Relaxed structures from a DFT study of an O vacancy near the interface of orthorhombic Hf0.5Zr0.5O2(100) on amorphous SiO2

They can include metastable forms and reference structures, such as a clean host or a free molecule. Learned potentials proposed many of the starting structures, and made any amorphous part.

A reaction's end (HHf25O173Si37Zr25, charge +1), relaxed in HSE06:
261
Lattice="11.3069 0 0 0.0483 11.343 0 0 0 25.8547" pbc="T T T"
O 9.696 7.981 0.019
O 11.207 10.255 0.055
O 6.755 1.067 0.179
O 2.883 5.999 0.155
O 4.961 7.65 0.229
O 9.32 1.893 0.294
O 0.351 6.777 0.319
O 7.274 8.841 0.256
O 4.901 4.128 0.423
O 2.459 10.921 0.37
Zr 2.426 1.829 0.949
Hf 1.1 4.971 0.947
Zr 9.127 4.122 0.955
Hf 3.566 9.29 1.042
Zr 11.304 8.59 1.195
Zr 4.654 5.846 1.286
Zr 6.844 10.688 1.271
Hf 10.472 0.601 1.434
Hf 5.926 2.78 1.371
Hf 8.237 7.394 1.401
O 4.254 1.609 1.784
O 8.8 10.743 1.755
O 10.923 3.713 1.851
O 6.595 6.202 1.877
O 1.869 8.459 1.891
O 7.703 3.327 2.44
O 5.337 10.089 2.403
O 0.942 1.09 2.457
O 2.032 3.404 2.455
O 8.899 5.611 2.591
O 9.919 7.928 2.561
O 3.229 5.585 2.662
O 4.168 7.92 2.655
O 11.041 10.227 2.691
O 6.491 1.022 2.752
O 0.725 6.152 2.938
O 5.311 4.029 3.023
O 7.503 8.686 2.965
O 3.029 10.745 3.026
O 9.809 1.629 3.108
Zr 4.605 0.505 3.602
Zr 0.273 2.847 3.61
Zr 7.069 5.115 3.649
Zr 2.436 7.325 3.603
Zr 9.278 9.694 3.713
Hf 7.966 1.815 4.018
Hf 3.447 4.074 4.015
Hf 10.322 6.301 4.009
Hf 5.664 8.591 3.952
Hf 1.271 10.88 3.97
O 3.533 1.989 4.47
O 10.37 4.249 4.527
O 5.847 6.535 4.482
O 1.283 8.797 4.51
O 8.129 11.107 4.536
O 0.537 1.28 5.024
O 5.091 10.345 5.021
O 7.324 3.563 5.063
O 2.779 5.817 5.124
O 9.6 8.095 5.054
O 1.708 3.548 5.247
O 8.492 5.829 5.217
O 3.97 8.082 5.261
O 10.74 10.376 5.269
O 6.224 1.299 5.353
O 4.708 4.266 5.732
O 0.211 6.535 5.719
O 6.996 8.827 5.662
O 2.499 11.092 5.71
O 9.205 2.033 5.752
Zr 2.335 1.793 6.27
Zr 9.136 4.086 6.281
Zr 4.587 6.346 6.27
Zr 0.108 8.63 6.257
Zr 6.881 10.884 6.274
Hf 10.399 0.633 6.587
Hf 8.155 7.435 6.572
Hf 3.669 9.678 6.595
Hf 5.878 2.878 6.66
Hf 1.389 5.142 6.652
O 6.444 6.256 7.113
O 1.947 8.567 7.143
O 4.154 1.758 7.192
O 10.975 3.995 7.173
O 8.699 10.858 7.187
O 0.85 1.151 7.587
O 9.921 7.971 7.637
O 5.422 10.236 7.639
O 7.642 3.447 7.708
O 3.168 5.669 7.705
O 8.805 5.703 7.825
O 11.067 10.231 7.821
O 4.291 7.987 7.865
O 6.536 1.163 7.989
O 2.017 3.415 7.97
O 0.79 6.286 8.347
O 7.547 8.572 8.319
O 9.807 1.777 8.405
O 3.088 10.836 8.363
O 5.266 3.969 8.476
Zr 4.744 0.632 8.939
Zr 0.201 2.901 8.938
Zr 6.963 5.254 8.869
Zr 2.524 7.443 8.88
Zr 9.262 9.744 8.867
Hf 1.24 10.843 9.144
Hf 10.24 6.434 9.162
Hf 7.988 1.915 9.297
Hf 5.722 8.704 9.259
Hf 3.433 4.047 9.355
O 5.697 6.59 9.7
O 1.257 8.797 9.669
O 10.34 4.376 9.814
O 3.58 1.992 9.989
O 8.38 11.294 9.98
O 0.654 1.237 10.091
O 9.635 8.169 10.227
O 5.2 10.465 10.22
O 2.775 5.834 10.297
O 7.337 3.711 10.364
O 8.425 5.992 10.38
O 10.757 10.39 10.363
O 3.92 8.212 10.544
O 6.27 1.417 10.625
O 1.635 3.565 10.667
O 7.07 8.999 10.91
O 0.035 6.568 11.005
O 9.17 2.258 11.133
O 2.347 10.917 11.14
O 4.641 4.261 11.235
Zr 0.143 8.682 11.447
Zr 2.182 1.61 11.507
Zr 9.087 4.323 11.472
Zr 4.462 6.444 11.48
Hf 9.981 0.44 11.643
Zr 6.761 10.918 11.68
Hf 8.271 7.588 11.813
Hf 6.06 3.037 11.882
Hf 1.261 5.309 11.892
O 6.397 6.481 12.14
O 1.846 8.264 12.275
Hf 3.37 9.525 12.303
O 10.855 4.054 12.525
O 0.269 1.536 12.576
O 8.428 11.234 12.604
O 3.051 5.829 12.937
O 9.899 8.229 12.878
O 10.937 10.381 12.93
O 3.465 1.301 13.014
O 8.791 5.865 12.97
O 5.122 10.599 13.041
O 6.016 1.539 13.22
O 7.41 3.91 13.166
O 4.639 7.855 13.16
Si 0.209 2.895 13.422
O 1.796 3.379 13.391
Si 6.132 7.354 13.547
O 7.298 8.414 13.476
O 0.778 6.003 13.74
Si 4.756 0.692 13.786
H 4.252 3.582 13.976
Si 10.328 9.331 14.021
Si 7.8 5.225 14.108
O 2.699 9.961 14.136
Si 2.23 6.226 14.365
Si 2.93 3.59 14.612
O 6.493 6.128 14.581
O 10.889 2.658 14.839
O 0.318 8.794 14.797
O 9.195 9.633 15.131
O 2.558 7.558 15.179
Si 1.88 9.036 15.163
O 2.654 4.991 15.339
O 4.672 0.762 15.414
O 8.653 5.016 15.453
O 2.698 2.376 15.64
O 0.26 0.312 15.98
Si 10.936 1.773 16.195
Si 4.01 1.853 16.439
O 9.476 7.377 16.419
O 9.393 1.577 16.61
O 4.932 3.201 16.568
Si 9.193 8.965 16.627
Si 9.351 5.797 16.707
O 1.787 9.645 16.673
O 10.739 5.041 17.045
Si 0.515 10.527 17.149
O 0.425 2.652 17.288
O 7.391 3.08 17.309
O 7.772 9.165 17.428
O 10.446 9.674 17.39
Si 5.95 3.618 17.763
O 3.649 1.369 17.937
Si 8.598 2.191 17.87
Si 10.995 3.836 18.112
O 6.018 5.193 18.147
O 8.546 5.593 18.07
O 0.781 0.011 18.503
O 8.008 0.972 18.73
O 9.636 3.137 18.686
Si 7.055 8.931 18.899
Si 7.273 5.829 18.998
O 5.496 2.789 19.065
O 5.443 9.078 19.19
O 0.587 4.337 19.327
O 7.279 7.396 19.3
Si 4.23 1.849 19.393
O 1.238 6.897 19.681
O 7.778 9.962 19.906
Si 8.42 0.069 20
Si 0.291 10.953 19.976
O 0.543 9.378 20.053
O 10.045 11.258 20.078
O 4.738 0.557 20.183
O 3.256 2.643 20.426
O 7.411 5.055 20.401
Si 1.116 5.432 20.359
O 3.064 8.704 20.402
Si 1.523 8.231 20.559
Si 4.666 8.792 20.61
O 2.586 5.079 20.89
O 0.966 0.422 21.15
O 5.032 4.369 21.236
O 7.973 0.854 21.31
Si 3.521 3.908 21.439
O 5.185 7.447 21.352
Si 6.547 4.608 21.689
O 0.162 5.524 21.668
O 5.022 9.927 21.713
Si 4.68 0.157 21.754
O 1.041 7.946 22.083
O 7.18 3.24 22.243
O 3.246 0.43 22.381
Si 7.223 1.651 22.454
Si 1.672 0.64 22.569
O 5.745 1.021 22.607
O 6.497 5.765 22.824
Si 0.444 6.628 22.826
Si 5.47 7.019 22.889
O 3.31 3.684 23.034
O 1.362 2.111 23.171
O 4.1 6.68 23.661
O 10.401 6.768 23.695
O 6.185 8.21 23.749
O 1.226 10.903 23.683
O 8.097 1.427 23.801
O 1.616 6.23 23.85
Si 2.474 2.841 24.136
Si 2.833 6.94 24.661
O 3.294 1.739 24.968
O 2.676 8.465 25.172
Si 5.898 8.673 25.249
Si 7.941 1.912 25.301
Si 10.199 6.441 25.28
Si 1.147 11.09 25.266
O 1.856 3.569 25.504
O 10.69 4.797 25.54
O 5.228 10.097 25.638
O 7.449 3.409 25.671
O 0.597 1.21 25.794
O 8.654 5.894 25.835

A reaction's end (HHf25O173Si37Zr25, charge +1), relaxed in HSE06:
261
Lattice="11.3069 0 0 0.0483 11.343 0 0 0 25.8547" pbc="T T T"
O 9.683 7.963 0.007
O 2.879 5.988 0.137
O 11.187 10.247 0.052
O 6.74 1.045 0.197
O 4.954 7.637 0.215
O 7.265 8.834 0.249
O 9.303 1.866 0.266
O 0.342 6.765 0.31
O 4.894 4.112 0.421
O 2.44 10.907 0.363
Zr 2.406 1.818 0.949
Zr 9.112 4.101 0.94
Hf 1.092 4.961 0.947
Hf 3.546 9.272 1.026
Zr 11.285 8.577 1.188
Zr 4.64 5.833 1.279
Zr 6.827 10.662 1.286
Hf 10.45 0.593 1.435
Hf 5.909 2.759 1.373
Hf 8.221 7.375 1.388
O 4.233 1.594 1.788
O 10.907 3.693 1.841
O 8.786 10.736 1.757
O 6.581 6.191 1.873
O 1.85 8.442 1.879
O 7.686 3.305 2.438
O 5.301 10.072 2.396
O 0.918 1.077 2.463
O 2.014 3.385 2.453
O 3.2 5.567 2.642
O 8.883 5.591 2.579
O 4.147 7.896 2.639
O 9.897 7.912 2.551
O 11.022 10.213 2.69
O 6.459 1.006 2.782
O 0.705 6.137 2.929
O 7.479 8.693 2.937
O 5.295 4.02 3.017
O 2.995 10.734 3.026
O 9.784 1.617 3.11
Zr 4.561 0.482 3.598
Zr 0.251 2.836 3.61
Zr 7.057 5.09 3.642
Zr 2.415 7.311 3.595
Zr 9.263 9.679 3.705
Hf 5.641 8.571 3.932
Hf 7.944 1.795 4.036
Hf 3.434 4.064 4.008
Hf 10.302 6.283 4.002
Hf 1.239 10.875 3.98
O 3.525 1.98 4.478
O 10.352 4.237 4.527
O 5.832 6.516 4.469
O 1.263 8.789 4.501
O 8.121 11.085 4.537
O 0.515 1.276 5.037
O 9.583 8.081 5.043
O 5.075 10.327 5.008
O 7.302 3.546 5.072
O 2.768 5.803 5.107
O 1.686 3.542 5.228
O 8.477 5.809 5.208
O 3.955 8.066 5.247
O 10.718 10.372 5.283
O 6.255 1.265 5.431
O 6.984 8.804 5.627
O 4.694 4.244 5.73
O 0.195 6.53 5.705
O 2.482 11.09 5.709
O 9.195 2.029 5.762
Zr 2.317 1.799 6.271
Zr 9.108 4.071 6.291
Zr 4.593 6.324 6.258
Zr 0.085 8.621 6.254
Zr 6.877 10.822 6.27
Hf 10.371 0.634 6.613
Hf 1.373 5.135 6.632
Hf 8.145 7.412 6.565
Hf 3.65 9.667 6.571
Hf 5.859 2.86 6.699
O 6.441 6.248 7.11
O 1.927 8.563 7.122
O 4.13 1.739 7.196
O 10.949 3.998 7.179
O 8.674 10.882 7.205
O 0.827 1.147 7.61
O 9.906 7.963 7.631
O 5.394 10.241 7.626
O 7.635 3.43 7.742
O 3.149 5.67 7.681
O 8.79 5.696 7.828
O 4.282 7.98 7.839
O 11.041 10.231 7.842
O 1.998 3.409 7.921
O 6.458 1.212 8.157
O 7.536 8.612 8.245
O 0.779 6.291 8.332
O 5.255 4.008 8.437
O 3.061 10.811 8.367
O 9.766 1.774 8.463
Zr 0.177 2.904 8.939
Zr 6.963 5.214 8.893
Zr 2.512 7.463 8.858
Zr 9.23 9.746 8.875
Zr 4.675 0.601 8.972
Hf 10.241 6.414 9.157
Hf 5.723 8.706 9.214
Hf 1.214 10.875 9.151
Hf 3.418 4.096 9.296
Hf 7.936 1.921 9.426
O 5.726 6.615 9.67
O 1.273 8.836 9.672
O 10.312 4.37 9.829
O 3.588 2.04 9.951
O 8.333 11.281 10.009
O 0.675 1.264 10.134
O 2.773 5.871 10.246
O 9.655 8.159 10.206
O 5.251 10.45 10.236
O 8.437 5.973 10.386
O 10.751 10.411 10.38
O 7.272 3.707 10.456
O 3.922 8.237 10.503
O 1.629 3.597 10.573
O 7.16 8.949 10.79
O 6.284 1.409 10.978
O 0.055 6.581 11
O 4.632 4.326 11.131
O 9.21 2.256 11.179
O 2.432 11.013 11.167
Zr 4.491 6.47 11.423
Zr 0.154 8.685 11.434
Zr 2.246 1.707 11.499
Zr 9.066 4.288 11.496
Hf 10.075 0.473 11.694
Zr 6.88 10.785 11.685
Hf 8.316 7.558 11.78
Hf 1.292 5.309 11.871
Hf 5.802 3.06 12.124
O 6.418 6.53 12.138
O 1.858 8.349 12.271
Hf 3.406 9.554 12.271
O 10.902 4.048 12.511
O 0.368 1.542 12.62
O 8.5 11.262 12.635
O 3.925 1.492 12.789
O 3.061 5.947 12.82
O 9.924 8.21 12.877
O 10.975 10.369 12.941
O 8.773 5.837 12.982
O 4.66 7.937 13.108
O 5.209 10.64 13.069
O 1.965 3.39 13.185
O 7.266 3.945 13.281
O 7.285 8.571 13.334
Si 0.373 2.952 13.411
Si 6.155 7.468 13.497
O 6.251 1.53 13.698
O 0.86 5.944 13.764
Si 4.821 0.659 13.878
Si 10.364 9.31 14.02
Si 7.756 5.278 14.143
O 2.744 10.015 14.117
Si 3.439 3.671 14.294
Si 2.333 6.225 14.327
H 6.811 1.741 14.45
O 6.553 6.32 14.599
O 11.079 2.741 14.844
O 0.36 8.796 14.795
O 2.609 7.584 15.132
Si 1.929 9.059 15.136
O 9.218 9.595 15.122
O 2.975 5.007 15.155
O 2.866 2.51 15.382
O 4.587 0.677 15.477
O 8.614 5.037 15.483
O 0.329 0.337 15.965
Si 11.059 1.823 16.17
Si 3.971 1.926 16.383
O 9.49 1.667 16.538
O 5.055 3.146 16.537
O 9.522 7.363 16.452
Si 9.235 8.952 16.63
Si 9.375 5.78 16.726
O 1.83 9.663 16.653
O 10.764 5.008 17.028
Si 0.556 10.543 17.132
O 0.538 2.657 17.302
O 7.462 3.044 17.352
O 7.812 9.164 17.423
O 10.486 9.689 17.365
Si 6.007 3.566 17.78
O 3.518 1.519 17.883
Si 8.706 2.176 17.857
Si 11.074 3.829 18.11
O 8.602 5.567 18.107
O 6.071 5.142 18.164
O 0.78 0.026 18.497
O 8.15 0.904 18.659
O 9.734 3.103 18.701
Si 7.083 8.92 18.886
Si 7.312 5.81 19.01
O 5.494 2.728 19.055
O 5.469 9.061 19.159
O 0.662 4.349 19.317
O 7.307 7.384 19.277
Si 4.154 1.875 19.351
O 1.282 6.901 19.673
O 7.787 9.959 19.902
Si 8.464 0.05 19.989
O 0.601 9.378 20.027
Si 0.324 10.947 19.976
O 4.574 0.521 20.096
O 10.076 11.198 20.15
O 3.247 2.683 20.43
O 7.444 5.066 20.428
Si 1.158 5.444 20.363
O 3.1 8.702 20.411
Si 1.561 8.229 20.558
Si 4.703 8.793 20.588
O 2.62 5.116 20.933
O 1.004 0.43 21.137
O 7.982 0.904 21.246
O 5.065 4.354 21.242
O 5.22 7.454 21.341
Si 3.546 3.925 21.458
O 0.17 5.53 21.647
Si 4.65 0.164 21.68
Si 6.574 4.617 21.709
O 5.077 9.951 21.66
O 1.05 7.947 22.075
O 7.227 3.263 22.27
O 3.253 0.388 22.404
Si 7.219 1.665 22.41
O 5.717 1.085 22.465
Si 1.683 0.633 22.571
O 6.503 5.774 22.841
Si 0.444 6.627 22.814
Si 5.475 7.027 22.883
O 3.336 3.684 23.051
O 1.385 2.109 23.167
O 4.095 6.686 23.637
O 10.4 6.756 23.683
O 6.177 8.225 23.741
O 1.202 10.905 23.678
O 8.029 1.373 23.787
O 1.613 6.22 23.836
Si 2.489 2.837 24.141
Si 2.831 6.93 24.645
O 3.298 1.731 24.979
O 2.668 8.455 25.157
Si 5.887 8.67 25.245
Si 7.913 1.882 25.287
Si 10.192 6.425 25.269
Si 1.126 11.083 25.263
O 1.853 3.559 25.505
O 10.681 4.783 25.534
O 5.214 10.089 25.64
O 7.432 3.382 25.66
O 0.583 1.203 25.796
O 8.643 5.876 25.822
